Relaxed structures from a DFT study of these cases:
- the reaction benzotriazole → C6H4N3* + H* (by N-H scission, opening one of the surface's Si-O bonds) on methylated amorphous SiO2 (a model of SiOCH), with 2.8 Si-CH3 and 1.4 OH per nm²
- the reaction OH* + benzotriazole → C6H4N3* + H2O on methylated amorphous SiO2 (a model of SiOCH), with 2.8 Si-CH3 and 1.4 OH per nm²
- benzotriazole adsorbed on methylated amorphous SiO2 (a model of SiOCH), with 2.8 Si-CH3 and 1.4 OH per nm²

They can include metastable forms and reference structures, such as a clean host or a free molecule. Learned potentials proposed many of the starting structures, and made any amorphous part.

A slab (C10H25N3O56Si29), relaxed in r2SCAN+rVV10 with the first 34 atoms held:
123
Lattice="12.0481 0 0 -0.1842 12.0409 0 0 0 32.5" pbc="T T F"
H 6.495 8.504 6
H 1.397 2.37 6.221
H 5.891 4.253 6.189
H 11.44 11.547 6.236
O 0.269 11.59 6.618
O 0.771 2.226 6.933
O 8.161 3.645 7.092
H 10.634 4.226 7.212
Si 6.606 3.958 7.436
Si 6.571 8.685 7.449
Si 0.771 0.764 7.654
O 7.192 10.182 7.744
H 2.94 4.14 7.884
Si 9.444 3.98 8.027
O 5.941 2.668 8.148
O 7.549 7.546 8.092
O 5.076 8.57 8.086
O 2.237 0.405 8.21
O 6.488 5.182 8.481
O 9.145 0.083 8.704
O 11.695 0.874 8.784
O 9.067 5.368 8.81
O 3.884 10.753 8.875
O 9.703 2.679 8.951
Si 7.654 6.183 8.968
Si 7.948 10.878 9
Si 3.326 0.06 9.346
Si 10.2 1.178 9.301
Si 4.285 9.267 9.312
O 8.806 9.659 9.647
O 2.968 8.441 9.835
O 6.863 11.426 10.101
O 5.329 9.28 10.562
O 2.308 11.819 10.685
Si 3.018 4.297 9.33
O 3.013 5.891 9.475
O 4.472 1.165 9.667
Si 5.371 2.515 9.672
O 4.385 3.745 9.994
O 1.805 3.585 10.138
O 7.292 6.461 10.517
Si 2.838 7.024 10.582
O 6.538 2.634 10.814
O 10.333 1.086 10.903
Si 9.184 9.473 11.22
O 1.396 6.788 11.287
O 11.733 3.257 11.539
O 10.659 10.017 11.504
O 4.12 7.04 11.593
Si 1.3 3.321 11.657
O 8.992 7.958 11.725
Si 7.09 11.477 11.714
Si 10.478 2.325 11.938
O 9.059 3.16 11.859
Si 4.952 8.412 11.916
O 7.943 0.853 12.047
Si 7.599 2.421 12.031
Si 7.64 7.093 11.959
Si 1.976 0.296 12.112
O 8.155 10.345 12.1
O 1.966 1.928 12.209
O 0.294 11.832 12.312
O 6.385 7.983 12.523
O 1.706 4.577 12.621
O 5.852 11.3 12.738
Si 1.176 6.122 12.762
Si 11.413 10.613 12.802
O 3.961 9.279 12.851
O 7.894 5.97 13.069
O 0.278 9.377 13.297
O 2.704 11.643 13.278
O 10.779 1.819 13.428
O 11.738 6.085 13.401
O 7.1 2.78 13.528
H 4.515 2.943 13.474
H 9.252 3.967 13.731
O 1.946 7.205 13.713
H 5.1 5.321 13.815
O 10.411 11.263 13.906
Si 3.346 10.287 13.955
C 4.115 3.502 14.309
Si 1.137 8.488 14.347
Si 5.955 11.29 14.406
Si 10.324 0.722 14.543
C 4.433 4.828 14.513
O 9.196 4.354 14.614
Si 8.515 5.84 14.577
H 2.755 0.908 14.742
H 7.01 9.146 14.741
H 8.252 10.392 14.711
O 8.756 1.004 14.806
O 9.708 6.938 14.792
O 6.198 0.777 14.91
Si 7.385 1.888 14.908
Si 11.268 6.513 14.942
O 2.269 9.509 14.886
O 4.509 10.766 14.936
C 7.247 10.164 15.056
C 3.223 2.939 15.22
N 2.617 1.733 15.312
O 0.084 7.852 15.387
C 3.912 5.561 15.602
H 4.195 6.6 15.714
H 11.545 4.203 15.764
O 11.082 0.909 15.934
H 6.451 5.464 15.889
C 7.306 6.131 15.921
H 6.945 7.161 15.876
H -0.01 1.038 16.077
H 7.232 10.199 16.148
C 11.561 5.203 16.195
C 2.686 3.658 16.302
N 1.756 1.711 16.353
C 7.255 2.79 16.494
C 3.052 4.991 16.517
H 6.325 3.357 16.552
H 8.097 3.449 16.682
H 0.464 5.353 16.699
H 7.802 6.005 16.887
N 1.79 2.853 16.96
H 10.779 5.233 16.958
H 7.226 2.031 17.28
H 2.66 5.553 17.355
